Relaxed point defects in H2C5Si5 (P-3m1)

Each is one defect in a periodic cell, named by the atoms that it adds and removes. Nearby atoms may have rearranged, and its site needn't be the most stable one. Unless it was free, the lattice is the bulk crystal's, which may come from another functional.

H in place of one C atom (C89H37Si90, charge -1), loosely relaxed in r2SCAN+rVV10:
216
Lattice="9.2417 0 0 4.6209 8.0036 0 0 0 29.9141" pbc="T T T"
H 8.301 1.37 0.846
H 3.158 1.834 0.794
H 6.016 1.877 0.803
H 7.716 4.383 0.826
H 10.72 4.374 0.815
H 4.595 4.474 0.81
H 6.17 7.023 0.813
H 9.231 7.124 0.81
H 12.357 7.081 0.797
H 0.756 1.201 1.1
C 3.121 1.797 1.896
C 6.069 1.828 1.905
C 7.687 4.411 1.929
C 10.732 4.394 1.919
C 4.585 4.476 1.914
C 6.192 7.052 1.917
C 9.238 7.11 1.915
C 12.332 7.144 1.9
Si 1.56 0.898 2.329
Si 7.727 1.058 2.256
Si 4.613 0.894 2.507
Si 3.063 3.56 2.492
Si 6.12 3.579 2.499
Si 7.715 6.188 2.498
Si 10.781 6.225 2.487
Si 4.617 6.251 2.495
Si 9.18 3.426 2.571
C 1.509 0.918 4.297
C 7.687 0.934 4.305
C 4.601 0.904 4.382
C 3.062 3.574 4.378
C 6.137 3.582 4.385
C 9.22 3.596 4.44
C 4.606 6.248 4.378
C 7.692 6.236 4.382
C 10.772 6.243 4.374
Si 9.212 0.045 4.945
Si 3.051 0.025 4.962
Si 6.169 0.036 4.956
Si 4.604 2.687 4.995
Si 7.684 2.682 4.994
Si 10.76 2.684 4.984
Si 6.146 5.361 4.995
Si 9.233 5.364 5.007
Si 12.312 5.358 4.99
C 3.058 0.031 6.867
C 6.151 0.03 6.867
C 9.226 0.033 6.859
C 4.605 2.692 6.887
C 7.682 2.693 6.889
C 10.77 2.687 6.882
C 6.147 5.363 6.886
C 9.23 5.37 6.897
C 12.31 5.36 6.882
Si 3.067 1.805 7.496
Si 6.149 1.805 7.498
Si 9.227 1.806 7.492
Si 4.609 4.473 7.498
Si 7.69 4.475 7.498
Si 10.771 4.473 7.495
Si 6.143 7.148 7.486
Si 12.312 7.147 7.484
Si 9.231 7.151 7.487
C 3.07 1.808 9.39
C 6.149 1.808 9.392
C 9.231 1.809 9.387
C 4.61 4.477 9.39
C 7.69 4.478 9.391
C 10.772 4.476 9.388
C 6.149 7.148 9.383
C 12.313 7.147 9.382
C 9.229 7.151 9.385
Si 1.531 0.923 10.011
Si 4.612 0.924 10.015
Si 7.693 0.923 10.01
Si 3.072 3.589 10.012
Si 6.153 3.59 10.012
Si 9.233 3.59 10.011
Si 4.612 6.259 10.007
Si 7.692 6.261 10.007
Si 10.773 6.26 10.005
C 1.535 0.927 11.91
C 4.616 0.927 11.914
C 7.697 0.926 11.91
C 3.076 3.594 11.911
C 6.157 3.594 11.911
C 9.237 3.594 11.909
C 4.616 6.262 11.907
C 7.696 6.263 11.907
C 10.777 6.263 11.905
Si 3.072 1.814 12.519
Si 6.155 1.814 12.518
Si 9.235 1.814 12.517
Si 4.614 4.482 12.517
Si 7.695 4.483 12.516
Si 10.775 4.483 12.515
Si 6.154 7.149 12.515
Si 9.235 7.148 12.515
Si 12.315 7.149 12.514
H 3.068 1.811 14.011
H 6.155 1.81 14.011
H 9.231 1.81 14.009
H 4.611 4.483 14.008
H 7.693 4.484 14.008
H 10.772 4.486 14.007
H 6.152 7.143 14.007
H 9.233 7.139 14.007
H 12.31 7.143 14.006
H 1.545 0.872 15.913
H 4.626 0.872 15.914
H 7.707 0.872 15.913
H 3.086 3.54 15.913
H 6.167 3.541 15.913
H 9.247 3.541 15.913
H 4.626 6.209 15.913
H 7.707 6.209 15.914
H 10.787 6.209 15.913
Si 1.543 0.869 17.402
Si 4.623 0.869 17.402
Si 7.704 0.869 17.402
Si 3.083 3.537 17.4
Si 6.164 3.537 17.401
Si 9.244 3.537 17.402
Si 4.623 6.205 17.401
Si 7.704 6.205 17.402
Si 10.785 6.205 17.401
C 3.081 1.756 18.015
C 6.161 1.756 18.016
C 9.242 1.756 18.016
C 4.621 4.424 18.014
C 7.701 4.424 18.015
C 10.782 4.424 18.015
C 6.161 7.092 18.016
C 9.242 7.092 18.016
C 12.322 7.092 18.016
Si 3.084 1.759 19.907
Si 6.165 1.759 19.908
Si 9.245 1.759 19.908
Si 4.624 4.427 19.906
Si 7.705 4.427 19.908
Si 10.785 4.427 19.907
Si 6.164 7.095 19.908
Si 9.245 7.095 19.908
Si 12.326 7.095 19.908
C 1.546 0.872 20.537
C 4.626 0.872 20.537
C 7.707 0.872 20.537
C 3.086 3.54 20.536
C 6.166 3.54 20.536
C 9.247 3.54 20.537
C 4.626 6.207 20.536
C 7.707 6.207 20.537
C 10.788 6.208 20.537
Si 1.547 0.875 22.424
Si 4.628 0.875 22.424
Si 7.708 0.874 22.424
Si 3.088 3.542 22.422
Si 6.167 3.542 22.423
Si 9.249 3.542 22.424
Si 4.628 6.21 22.423
Si 7.708 6.21 22.424
Si 10.789 6.21 22.424
C 1.55 2.656 23.043
C 4.629 2.656 23.044
C 7.71 2.656 23.042
C 3.09 5.322 23.044
C 6.17 5.323 23.044
C 9.251 5.323 23.044
C 4.63 7.99 23.042
C 7.71 7.991 23.044
C 10.791 7.991 23.043
Si 1.55 2.656 24.932
Si 4.63 2.657 24.935
Si 7.711 2.656 24.931
Si 3.09 5.325 24.935
Si 6.171 5.325 24.935
Si 9.252 5.324 24.934
Si 4.63 7.993 24.932
Si 7.711 7.993 24.934
Si 10.792 7.993 24.933
C 9.254 1.77 25.545
C 3.092 1.77 25.555
C 6.172 1.77 25.552
C 4.633 4.437 25.556
C 7.714 4.437 25.555
C 10.793 4.437 25.556
C 6.173 7.105 25.554
C 9.254 7.105 25.554
C 12.334 7.104 25.553
Si 3.089 1.768 27.45
Si 6.179 1.767 27.446
Si 9.251 1.764 27.437
Si 4.634 4.438 27.449
Si 7.716 4.434 27.447
Si 10.792 4.435 27.449
Si 6.173 7.109 27.448
Si 9.255 7.105 27.446
Si 12.335 7.11 27.448
C 1.552 0.883 28.022
C 4.636 0.883 28.022
C 7.716 0.882 28.012
C 6.176 3.55 28.024
C 9.256 3.543 28.024
C 3.096 3.551 28.026
C 4.636 6.219 28.024
C 7.716 6.217 28.023
C 10.797 6.217 28.024
H 1.499 0.899 29.131
H 4.638 0.882 29.126
H 7.771 0.922 29.126
H 3.088 3.547 29.13
H 6.182 3.543 29.128
H 9.246 3.503 29.128
H 4.634 6.23 29.128
H 7.712 6.215 29.127
H 10.797 6.218 29.128

One H vacancy (C190H75Si190, charge +1), relaxed in r2SCAN+rVV10:
455
Lattice="-12.3223 -5.3357 0 -1.5403 -13.3393 0 0 0 29.9141" pbc="T T T"
H -10.785 -16.898 0.787
H -12.325 -14.231 0.787
H -9.245 -14.231 0.786
H -6.163 -14.23 0.786
H -10.785 -11.562 0.786
H -7.704 -11.562 0.786
H -4.622 -11.562 0.787
H -1.542 -11.562 0.788
H -12.325 -8.893 0.786
H -9.244 -8.894 0.786
H -6.162 -8.895 0.786
H -3.082 -8.895 0.787
H -10.785 -6.225 0.787
H -7.704 -6.227 0.786
H -4.623 -6.227 0.785
H -1.542 -6.227 0.786
H -6.164 -3.559 0.785
H -3.083 -3.558 0.785
H -1.542 -0.89 0.787
C -10.784 -16.898 1.891
C -12.324 -14.23 1.891
C -9.244 -14.23 1.89
C -6.163 -14.23 1.89
C -10.784 -11.562 1.89
C -7.703 -11.562 1.89
C -4.622 -11.562 1.891
C -1.542 -11.562 1.892
C -12.324 -8.894 1.89
C -9.244 -8.894 1.89
C -6.163 -8.894 1.89
C -3.082 -8.894 1.891
C -10.784 -6.226 1.891
C -7.704 -6.226 1.89
C -4.623 -6.226 1.889
C -1.542 -6.226 1.89
C -6.163 -3.559 1.889
C -3.083 -3.558 1.889
C -1.542 -0.89 1.891
Si -12.324 -17.787 2.476
Si -10.783 -15.119 2.476
Si -7.703 -15.119 2.474
Si -12.324 -12.451 2.474
Si -9.243 -12.451 2.474
Si -6.163 -12.451 2.474
Si -3.082 -12.451 2.476
Si -10.784 -9.783 2.474
Si -7.703 -9.783 2.474
Si -4.622 -9.783 2.475
Si -1.542 -9.783 2.476
Si -12.324 -7.115 2.476
Si -9.243 -7.115 2.474
Si -6.162 -7.115 2.474
Si -3.082 -7.115 2.474
Si -7.702 -4.448 2.474
Si -4.622 -4.448 2.474
Si -1.542 -4.447 2.474
Si -3.082 -1.78 2.474
C -12.323 -17.787 4.365
C -10.784 -15.119 4.364
C -7.702 -15.118 4.362
C -12.323 -12.451 4.363
C -9.242 -12.451 4.362
C -6.162 -12.45 4.363
C -3.082 -12.45 4.365
C -10.783 -9.783 4.362
C -7.703 -9.783 4.362
C -4.621 -9.783 4.364
C -1.541 -9.783 4.365
C -12.324 -7.114 4.365
C -9.243 -7.115 4.363
C -6.162 -7.115 4.362
C -3.081 -7.115 4.362
C -7.702 -4.447 4.362
C -4.622 -4.447 4.362
C -1.541 -4.447 4.362
C -3.082 -1.779 4.363
Si -12.323 -16.008 4.987
Si -9.241 -16.008 4.986
Si -10.782 -13.34 4.986
Si -7.702 -13.34 4.987
Si -4.623 -13.341 4.986
Si -12.323 -10.672 4.987
Si -9.242 -10.672 4.987
Si -6.162 -10.672 4.986
Si -3.081 -10.672 4.987
Si -10.783 -8.005 4.986
Si -7.702 -8.004 4.987
Si -4.622 -8.003 4.986
Si -1.541 -8.003 4.986
Si -9.241 -5.337 4.986
Si -6.161 -5.336 4.987
Si -3.081 -5.336 4.987
Si -4.622 -2.669 4.987
Si -1.541 -2.669 4.986
Si -0.001 0 4.988
C -12.322 -16.008 6.881
C -9.24 -16.006 6.876
C -10.78 -13.339 6.876
C -7.701 -13.339 6.876
C -4.621 -13.339 6.877
C -12.322 -10.672 6.876
C -9.242 -10.671 6.876
C -6.162 -10.67 6.876
C -3.079 -10.672 6.881
C -10.783 -8.005 6.876
C -7.702 -8.003 6.876
C -4.622 -8.003 6.876
C -1.539 -8.003 6.877
C -9.241 -5.336 6.877
C -6.161 -5.336 6.876
C -3.08 -5.336 6.876
C -4.621 -2.667 6.876
C -1.54 -2.669 6.876
C 0 0.001 6.881
Si -10.777 -16.897 7.494
Si -12.319 -14.225 7.494
Si -9.239 -14.228 7.5
Si -6.162 -14.229 7.5
Si -10.781 -11.559 7.5
Si -7.702 -11.56 7.5
Si -4.624 -11.56 7.494
Si -1.539 -11.56 7.495
Si -12.322 -8.894 7.5
Si -9.241 -8.893 7.5
Si -6.162 -8.891 7.5
Si -3.082 -8.889 7.494
Si -10.779 -6.228 7.494
Si -7.699 -6.225 7.5
Si -4.62 -6.223 7.5
Si -1.54 -6.223 7.5
Si -6.159 -3.558 7.5
Si -3.081 -3.558 7.5
Si -1.542 -0.893 7.494
C -10.775 -16.894 9.388
C -12.316 -14.224 9.388
C -9.24 -14.227 9.388
C -6.16 -14.228 9.389
C -10.781 -11.559 9.388
C -7.701 -11.56 9.388
C -4.625 -11.558 9.388
C -1.539 -11.56 9.411
C -12.32 -8.892 9.388
C -9.239 -8.892 9.388
C -6.16 -8.892 9.388
C -3.083 -8.888 9.388
C -10.78 -6.23 9.388
C -7.7 -6.225 9.389
C -4.619 -6.224 9.388
C -1.538 -6.223 9.389
C -6.159 -3.556 9.388
C -3.079 -3.556 9.388
C -1.54 -0.894 9.388
Si -12.295 -17.799 9.984
Si -10.774 -15.113 10.021
Si -7.7 -15.118 10.02
Si -6.167 -12.451 10.021
Si -3.104 -12.463 9.984
Si -12.319 -12.441 10.021
Si -9.24 -12.447 10.021
Si -10.778 -9.781 10.021
Si -7.7 -9.782 10.021
Si -4.625 -9.778 10.021
Si -1.538 -9.752 9.984
Si -12.321 -7.12 10.021
Si -9.234 -7.118 10.021
Si -6.158 -7.113 10.02
Si -3.08 -7.105 10.021
Si -7.692 -4.448 10.021
Si -4.619 -4.445 10.019
Si -1.539 -4.445 10.02
Si -3.085 -1.783 10.021
C -12.305 -17.792 11.927
C -10.775 -15.114 11.915
C -7.696 -15.116 11.913
C -3.092 -12.456 11.927
C -12.32 -12.448 11.914
C -9.238 -12.447 11.913
C -6.158 -12.448 11.914
C -10.779 -9.781 11.913
C -7.7 -9.78 11.913
C -4.622 -9.777 11.915
C -1.537 -9.763 11.927
C -12.32 -7.116 11.915
C -9.239 -7.112 11.914
C -6.159 -7.11 11.913
C -3.078 -7.111 11.914
C -7.698 -4.444 11.914
C -4.618 -4.444 11.912
C -1.539 -4.446 11.913
C -3.078 -1.777 11.914
Si -1.538 -11.559 12.121
Si -10.756 -16.881 12.54
Si -12.296 -14.213 12.539
Si -9.23 -14.221 12.533
Si -6.159 -14.227 12.535
Si -10.776 -11.557 12.533
Si -7.701 -11.557 12.533
Si -4.641 -11.544 12.54
Si -12.32 -8.901 12.533
Si -9.239 -8.894 12.533
Si -6.168 -8.885 12.533
Si -3.101 -8.877 12.54
Si -10.78 -6.25 12.54
Si -7.698 -6.223 12.535
Si -4.621 -6.22 12.534
Si -1.538 -6.222 12.535
Si -6.154 -3.554 12.534
Si -3.079 -3.559 12.534
Si -1.538 -0.914 12.54
H -10.779 -16.896 14.025
H -12.322 -14.224 14.025
H -9.24 -14.227 14.021
H -6.156 -14.226 14.023
H -10.779 -11.559 14.021
H -7.698 -11.557 14.021
H -4.619 -11.561 14.026
H -12.319 -8.89 14.021
H -9.24 -8.89 14.021
H -6.158 -8.891 14.021
H -3.076 -8.889 14.025
H -10.776 -6.222 14.025
H -7.701 -6.221 14.023
H -4.617 -6.224 14.022
H -1.538 -6.226 14.023
H -6.16 -3.555 14.021
H -3.077 -3.554 14.022
H -1.54 -0.886 14.026
H -12.338 -17.78 15.916
H -10.785 -15.12 15.917
H -7.704 -15.12 15.916
H -12.325 -12.452 15.917
H -9.244 -12.452 15.916
H -6.163 -12.452 15.917
H -3.069 -12.444 15.917
H -10.784 -9.784 15.916
H -7.703 -9.784 15.916
H -4.623 -9.784 15.917
H -1.542 -9.8 15.916
H -12.325 -7.116 15.917
H -9.244 -7.115 15.917
H -6.163 -7.116 15.916
H -3.082 -7.117 15.917
H -7.705 -4.449 15.917
H -4.623 -4.448 15.916
H -1.542 -4.448 15.916
H -3.082 -1.78 15.917
Si -12.325 -17.788 17.412
Si -10.782 -15.118 17.408
Si -7.702 -15.12 17.406
Si -12.324 -12.45 17.407
Si -9.243 -12.451 17.406
Si -6.165 -12.452 17.407
Si -3.083 -12.452 17.412
Si -10.784 -9.785 17.406
Si -7.704 -9.784 17.406
Si -4.626 -9.782 17.408
Si -1.543 -9.784 17.412
Si -12.325 -7.119 17.408
Si -9.243 -7.118 17.407
Si -6.164 -7.115 17.406
Si -3.084 -7.114 17.407
Si -7.701 -4.449 17.407
Si -4.623 -4.448 17.406
Si -1.543 -4.449 17.406
Si -3.084 -1.782 17.407
C -10.784 -16.898 18.016
C -12.324 -14.23 18.016
C -9.242 -14.23 18.019
C -6.163 -14.23 18.019
C -10.783 -11.563 18.02
C -7.704 -11.561 18.02
C -4.624 -11.562 18.016
C -1.543 -11.563 18.019
C -12.325 -8.897 18.019
C -9.245 -8.895 18.02
C -6.165 -8.893 18.019
C -3.084 -8.894 18.016
C -10.785 -6.228 18.016
C -7.705 -6.227 18.019
C -4.624 -6.226 18.019
C -1.543 -6.227 18.019
C -6.163 -3.559 18.019
C -3.083 -3.56 18.019
C -1.543 -0.892 18.016
Si -10.784 -16.897 19.912
Si -12.324 -14.23 19.913
Si -9.242 -14.229 19.913
Si -6.161 -14.229 19.913
Si -10.783 -11.562 19.914
Si -7.702 -11.561 19.914
Si -4.622 -11.561 19.912
Si -1.542 -11.561 19.915
Si -12.324 -8.895 19.914
Si -9.244 -8.894 19.914
Si -6.163 -8.893 19.914
Si -3.082 -8.894 19.912
Si -10.784 -6.225 19.913
Si -7.704 -6.225 19.913
Si -4.623 -6.226 19.913
Si -1.542 -6.227 19.913
Si -6.162 -3.557 19.913
Si -3.082 -3.558 19.913
Si -1.541 -0.89 19.913
C -12.324 -17.786 20.543
C -10.783 -15.118 20.542
C -7.701 -15.118 20.543
C -12.323 -12.452 20.543
C -9.242 -12.451 20.543
C -3.082 -12.451 20.543
C -6.161 -12.45 20.543
C -10.783 -9.784 20.544
C -7.703 -9.782 20.544
C -4.622 -9.782 20.542
C -1.541 -9.783 20.543
C -12.324 -7.115 20.542
C -9.244 -7.115 20.543
C -6.164 -7.114 20.543
C -3.082 -7.116 20.543
C -7.703 -4.446 20.542
C -4.622 -4.447 20.543
C -1.542 -4.449 20.543
C -3.081 -1.779 20.543
Si -12.323 -17.785 22.428
Si -10.782 -15.118 22.427
Si -7.701 -15.117 22.428
Si -12.322 -12.451 22.428
Si -9.241 -12.45 22.428
Si -6.161 -12.449 22.428
Si -3.081 -12.45 22.428
Si -10.783 -9.783 22.428
Si -7.702 -9.782 22.429
Si -4.621 -9.782 22.427
Si -1.541 -9.783 22.428
Si -12.323 -7.114 22.427
Si -9.243 -7.114 22.428
Si -6.162 -7.114 22.428
Si -3.081 -7.115 22.428
Si -7.702 -4.446 22.428
Si -4.621 -4.446 22.428
Si -1.541 -4.447 22.428
Si -3.08 -1.778 22.428
C -12.322 -16.007 23.053
C -9.241 -16.006 23.053
C -10.781 -13.34 23.053
C -7.7 -13.338 23.053
C -4.62 -13.339 23.053
C -12.322 -10.672 23.053
C -9.242 -10.671 23.054
C -6.161 -10.67 23.053
C -3.081 -10.671 23.053
C -10.782 -8.004 23.053
C -7.702 -8.003 23.053
C -4.621 -8.003 23.053
C -1.54 -8.004 23.053
C -9.242 -5.335 23.053
C -6.162 -5.335 23.053
C -3.081 -5.336 23.053
C -4.62 -2.667 23.053
C -1.54 -2.668 23.053
C 0 0 23.053
Si -12.322 -16.006 24.938
Si -9.241 -16.006 24.937
Si -10.781 -13.339 24.938
Si -7.7 -13.338 24.938
Si -4.619 -13.338 24.938
Si -12.321 -10.671 24.938
Si -9.241 -10.67 24.938
Si -6.16 -10.67 24.938
Si -3.079 -10.671 24.938
Si -10.781 -8.003 24.938
Si -7.701 -8.002 24.938
Si -4.62 -8.003 24.938
Si -1.539 -8.003 24.938
Si -9.241 -5.334 24.938
Si -6.161 -5.335 24.938
Si -3.08 -5.335 24.938
Si -4.62 -2.667 24.938
Si -1.539 -2.667 24.938
Si 0.001 0.001 24.938
C -10.78 -16.895 25.566
C -12.321 -14.227 25.566
C -9.24 -14.227 25.566
C -6.159 -14.227 25.566
C -10.781 -11.56 25.566
C -7.7 -11.559 25.566
C -4.62 -11.559 25.566
C -1.539 -11.56 25.566
C -12.321 -8.892 25.566
C -9.241 -8.892 25.566
C -6.16 -8.891 25.565
C -3.079 -8.892 25.566
C -10.781 -6.224 25.566
C -7.701 -6.223 25.565
C -4.62 -6.224 25.565
C -1.539 -6.225 25.565
C -6.16 -3.556 25.565
C -3.079 -3.556 25.565
C -1.539 -0.889 25.566
Si -10.78 -16.895 27.449
Si -12.321 -14.227 27.449
Si -9.24 -14.227 27.449
Si -6.159 -14.227 27.449
Si -10.78 -11.559 27.449
Si -7.699 -11.559 27.449
Si -4.619 -11.559 27.449
Si -1.538 -11.559 27.449
Si -12.32 -8.891 27.449
Si -9.24 -8.891 27.449
Si -6.159 -8.891 27.449
Si -3.079 -8.892 27.449
Si -10.78 -6.223 27.449
Si -7.7 -6.223 27.449
Si -4.619 -6.224 27.448
Si -1.538 -6.224 27.449
Si -6.159 -3.556 27.449
Si -3.078 -3.556 27.449
Si -1.538 -0.888 27.449
C -12.32 -17.784 28.038
C -10.78 -15.116 28.038
C -7.699 -15.116 28.037
C -12.32 -12.449 28.038
C -9.239 -12.448 28.038
C -6.158 -12.448 28.038
C -3.078 -12.448 28.038
C -10.78 -9.781 28.038
C -7.699 -9.781 28.038
C -4.619 -9.781 28.038
C -1.538 -9.781 28.038
C -12.32 -7.113 28.038
C -9.24 -7.113 28.038
C -6.159 -7.113 28.037
C -3.078 -7.113 28.037
C -7.699 -4.444 28.037
C -4.618 -4.445 28.037
C -1.538 -4.445 28.037
C -3.078 -1.777 28.038
H -12.32 -17.784 29.142
H -10.78 -15.116 29.142
H -7.699 -15.116 29.142
H -12.32 -12.449 29.142
H -9.239 -12.448 29.142
H -6.158 -12.448 29.142
H -3.078 -12.448 29.142
H -10.78 -9.78 29.142
H -7.699 -9.78 29.142
H -4.619 -9.781 29.142
H -1.538 -9.781 29.142
H -12.32 -7.113 29.142
H -9.24 -7.112 29.142
H -6.159 -7.112 29.141
H -3.078 -7.113 29.142
H -7.699 -4.444 29.141
H -4.618 -4.445 29.141
H -1.538 -4.445 29.141
H -3.078 -1.777 29.142
